Relaxed structures from a DFT study of Mn on Si's site in Si (Fd-3m)

They can include metastable forms, forms that only their symmetry keeps from distorting, and reference structures, such as a clean host or a free molecule. Many lattices were held, and may come from another functional. Learned potentials proposed many of the starting structures, and made any amorphous part.

A supercell with the defect (1 Mn and 215 Si atoms, net moment 3 μB), relaxed in HSE06:
216
Lattice="16.3327 0 0 0 0 16.3327 0 -16.3327 0" pbc="T T T"
Si 0.678 -15.655 0.678
Si 6.126 -15.652 0.678
Si 11.568 -15.655 0.679
Si 3.403 -12.93 0.675
Si 8.848 -12.932 0.68
Si 14.29 -12.933 0.677
Si 0.681 -10.207 0.678
Si 6.124 -10.209 0.68
Si 11.567 -10.213 0.682
Si 3.4 -7.485 0.681
Si 8.845 -7.488 0.683
Si 14.287 -7.498 0.693
Si 0.678 -4.765 0.679
Si 6.12 -4.765 0.682
Si 11.564 -4.769 0.689
Si 3.4 -2.043 0.677
Si 8.835 -2.046 0.692
Si 14.288 -2.045 0.681
Si 4.767 -14.289 2.036
Si 10.211 -14.292 2.041
Si 15.653 -14.291 2.039
Si 2.044 -11.566 2.036
Si 7.487 -11.569 2.04
Si 12.931 -11.572 2.041
Si 4.763 -8.845 2.04
Si 10.208 -8.849 2.043
Si 15.652 -8.849 2.044
Si 2.041 -6.122 2.041
Si 7.484 -6.125 2.043
Si 12.928 -6.129 2.047
Si 4.761 -3.402 2.042
Si 10.204 -3.405 2.047
Si 15.651 -3.403 2.041
Si 2.042 -0.68 2.039
Si 7.484 -0.68 2.043
Si 12.929 -0.681 2.041
Si 8.85 -15.651 3.401
Si 14.292 -15.652 3.4
Si 3.408 -15.65 3.394
Si 0.683 -12.925 3.394
Si 6.127 -12.929 3.401
Si 11.57 -12.932 3.403
Si 3.404 -10.206 3.401
Si 8.847 -10.209 3.404
Si 14.29 -10.203 3.397
Si 0.682 -7.483 3.401
Si 6.124 -7.485 3.404
Si 11.567 -7.488 3.408
Si 3.401 -4.762 3.404
Si 8.845 -4.765 3.408
Si 14.29 -4.763 3.403
Si 0.68 -2.041 3.4
Si 6.129 -2.043 3.398
Si 11.569 -2.043 3.403
Si 15.659 -11.553 4.747
Si 4.779 -0.674 4.748
Si 2.049 -14.284 4.752
Si 7.492 -14.289 4.761
Si 12.935 -14.292 4.765
Si 4.767 -11.566 4.761
Si 10.212 -11.569 4.764
Si 2.044 -8.84 4.761
Si 7.487 -8.845 4.764
Si 12.931 -8.847 4.766
Si 4.763 -6.121 4.764
Si 10.208 -6.124 4.768
Si 15.65 -6.124 4.764
Si 2.041 -3.397 4.765
Si 7.485 -3.401 4.767
Si 12.93 -3.403 4.764
Si 10.209 -0.683 4.764
Si 15.655 -0.677 4.759
Si 11.573 -15.654 6.127
Si 0.689 -15.643 6.107
Si 6.133 -15.65 6.12
Si 3.407 -12.926 6.121
Si 8.853 -12.93 6.124
Si 14.296 -12.904 6.099
Si 0.683 -10.2 6.12
Si 6.127 -10.206 6.124
Si 11.57 -10.208 6.126
Si 3.403 -7.48 6.124
Si 8.847 -7.485 6.127
Si 14.29 -7.483 6.128
Si 0.679 -4.761 6.126
Si 6.124 -4.762 6.127
Si 11.571 -4.762 6.13
Si 3.427 -2.037 6.1
Si 8.85 -2.043 6.128
Si 14.294 -2.039 6.121
Si 15.672 -14.25 7.445
Si 2.079 -0.66 7.448
Si 4.776 -14.284 7.478
Si 10.212 -14.294 7.489
Si 2.049 -11.556 7.478
Si 7.492 -11.567 7.483
Si 12.935 -11.57 7.486
Si 4.767 -8.84 7.483
Si 10.21 -8.846 7.487
Si 15.653 -8.844 7.485
Si 2.038 -6.121 7.489
Si 7.487 -6.122 7.487
Si 12.932 -6.121 7.492
Si 4.762 -3.397 7.486
Si 10.213 -3.4 7.492
Si 15.641 -3.398 7.493
Si 7.489 -0.679 7.485
Si 12.938 -0.69 7.494
Si 8.85 -15.654 8.85
Si 3.42 -15.643 8.838
Si 14.289 -15.571 8.767
Si 0.689 -12.911 8.838
Si 6.133 -12.925 8.844
Si 11.572 -12.931 8.848
Si 3.408 -10.2 8.844
Si 8.849 -10.207 8.846
Si 14.292 -10.205 8.847
Si 0.678 -7.483 8.85
Si 6.126 -7.483 8.846
Si 11.567 -7.485 8.85
Si 3.401 -4.761 8.848
Si 8.848 -4.765 8.85
Si 0.759 -2.049 8.768
Si 6.128 -2.041 8.847
Si 14.282 -4.757 8.865
Si 11.578 -2.05 8.865
Si 2.081 -14.25 10.188
Si 7.488 -14.291 10.207
Si 12.937 -14.297 10.217
Si 4.78 -11.553 10.201
Si 10.209 -11.569 10.21
Si 15.655 -11.564 10.205
Si 2.042 -8.845 10.207
Si 7.484 -8.849 10.208
Si 12.929 -8.846 10.209
Si 4.764 -6.124 10.211
Si 10.187 -6.145 10.212
Si 15.649 -6.124 10.211
Si 2.034 -3.397 10.218
Si 7.487 -3.403 10.209
Si 12.895 -3.438 10.244
Si 4.768 -0.677 10.205
Si 10.209 -0.684 10.211
Mn 15.614 -0.717 10.246
Si 6.128 -15.652 11.569
Si 11.578 -15.671 11.577
Si 0.759 -15.571 11.573
Si 3.428 -12.904 11.564
Si 8.85 -12.934 11.57
Si 14.294 -12.925 11.566
Si 0.681 -10.205 11.569
Si 6.13 -10.203 11.57
Si 11.569 -10.208 11.57
Si 3.4 -7.483 11.57
Si 8.835 -7.498 11.574
Si 14.287 -7.486 11.573
Si 0.662 -4.757 11.578
Si 6.125 -4.763 11.57
Si 11.537 -4.796 11.576
Si 14.218 -2.121 11.644
Si 3.407 -2.038 11.566
Si 8.848 -2.045 11.573
Si 4.762 -14.292 12.925
Si 10.213 -14.298 12.928
Si 15.643 -14.297 12.924
Si 2.041 -11.57 12.925
Si 7.486 -11.572 12.929
Si 12.93 -11.569 12.931
Si 10.204 -8.852 12.932
Si 4.761 -8.847 12.929
Si 15.651 -8.846 12.931
Si 2.036 -6.121 12.928
Si 7.481 -6.128 12.932
Si 12.922 -6.133 12.938
Si 4.763 -3.403 12.931
Si 10.2 -3.411 12.938
Si 2.033 -0.69 12.923
Si 7.487 -0.682 12.931
Si 15.617 -3.44 12.966
Si 12.897 -0.716 12.963
Si 3.401 -15.654 14.288
Si 8.848 -15.655 14.292
Si 14.283 -15.67 14.282
Si 0.679 -12.931 14.289
Si 6.124 -12.933 14.29
Si 11.571 -12.935 14.29
Si 3.401 -10.209 14.29
Si 8.845 -10.213 14.293
Si 14.29 -10.208 14.291
Si 0.678 -7.485 14.293
Si 6.12 -7.487 14.293
Si 11.564 -7.494 14.296
Si 3.398 -4.762 14.29
Si 8.839 -4.768 14.296
Si 14.284 -4.797 14.325
Si 0.662 -2.05 14.283
Si 6.125 -2.043 14.291
Si 11.538 -2.049 14.322
Si 2.038 -14.294 15.648
Si 7.487 -14.292 15.649
Si 12.933 -14.298 15.647
Si 4.764 -11.569 15.648
Si 2.041 -8.846 15.65
Si 2.035 -3.4 15.648
Si 10.208 -11.574 15.652
Si 15.649 -11.569 15.651
Si 12.928 -8.852 15.656
Si 7.484 -8.849 15.652
Si 4.759 -6.124 15.652
Si 10.205 -6.128 15.655
Si 15.648 -6.146 15.673
Si 7.48 -3.405 15.656
Si 12.922 -3.411 15.661
Si 4.764 -0.683 15.651
Si 10.189 -0.685 15.672
Si 15.649 -0.684 15.651
